Relaxed structures from a DFT study of the gas-phase reaction Mo(cyclo[CH2CHCHCHCHCHCH])(CO)2 + SiH3OH → MoH(cyclo[CH2CHCHCHCHCHCH])(OSiH3)(CO)2; second reactant: a molecular model of a lone silanol, in its smallest model, surface modeled: silica

They can include metastable forms and fragments. Learned potentials proposed many of the starting structures.

A free molecule (9 C, 12 H, 1 Mo, 3 O and 1 Si atoms, singlet), relaxed in ωB97X-D3(BJ):
26
pbc="F F F"
Mo 0.441 -0.252 -0.502
C -1.215 -1.202 -1.712
H -1.102 -1.68 -2.687
C -0.973 -2.044 -0.586
H -0.682 -3.068 -0.83
C -0.897 -1.697 0.79
H -0.458 -2.468 1.431
C -1.022 -0.421 1.319
H -0.671 -0.292 2.345
C -1.931 0.665 0.779
H -2.992 0.375 0.88
H -1.778 1.564 1.39
C -1.619 1.035 -0.656
H -1.598 2.104 -0.881
C -1.555 0.19 -1.736
H -1.517 0.649 -2.729
C 2.065 -1.104 0.326
O 2.977 -1.65 0.744
C 1.541 0.639 -1.97
O 2.184 1.122 -2.775
H 1.201 -1.428 -1.443
O 0.948 1.533 0.43
Si 1.915 1.791 1.689
H 3.348 1.486 1.385
H 1.837 3.213 2.133
H 1.552 0.936 2.868

The reactants' complex (9 C, 12 H, 1 Mo, 3 O and 1 Si atoms, singlet), relaxed in ωB97X-D3(BJ):
26
pbc="F F F"
Mo 0.243 0.619 -0.177
C -0.834 1.069 1.841
H -1.264 2.02 2.163
C -1.677 0.25 1.052
H -2.668 0.661 0.842
C -1.349 -0.957 0.363
H -2.088 -1.31 -0.361
C -0.098 -1.585 0.397
H 0.042 -2.368 -0.353
C 0.82 -1.608 1.603
H 0.309 -2.006 2.498
H 1.664 -2.277 1.389
C 1.353 -0.215 1.856
H 2.424 -0.098 2.038
C 0.552 0.868 2.163
H 1.056 1.761 2.547
C 1.269 2.341 -0.41
O 1.842 3.315 -0.593
C 1.543 -0.151 -1.437
O 2.276 -0.664 -2.168
O -0.835 -1.36 -2.825
H 0.024 -1.634 -3.16
Si -0.95 0.249 -2.355
H -2.431 0.394 -2.261
H -0.754 1.611 -1.153
H -0.473 1.075 -3.5
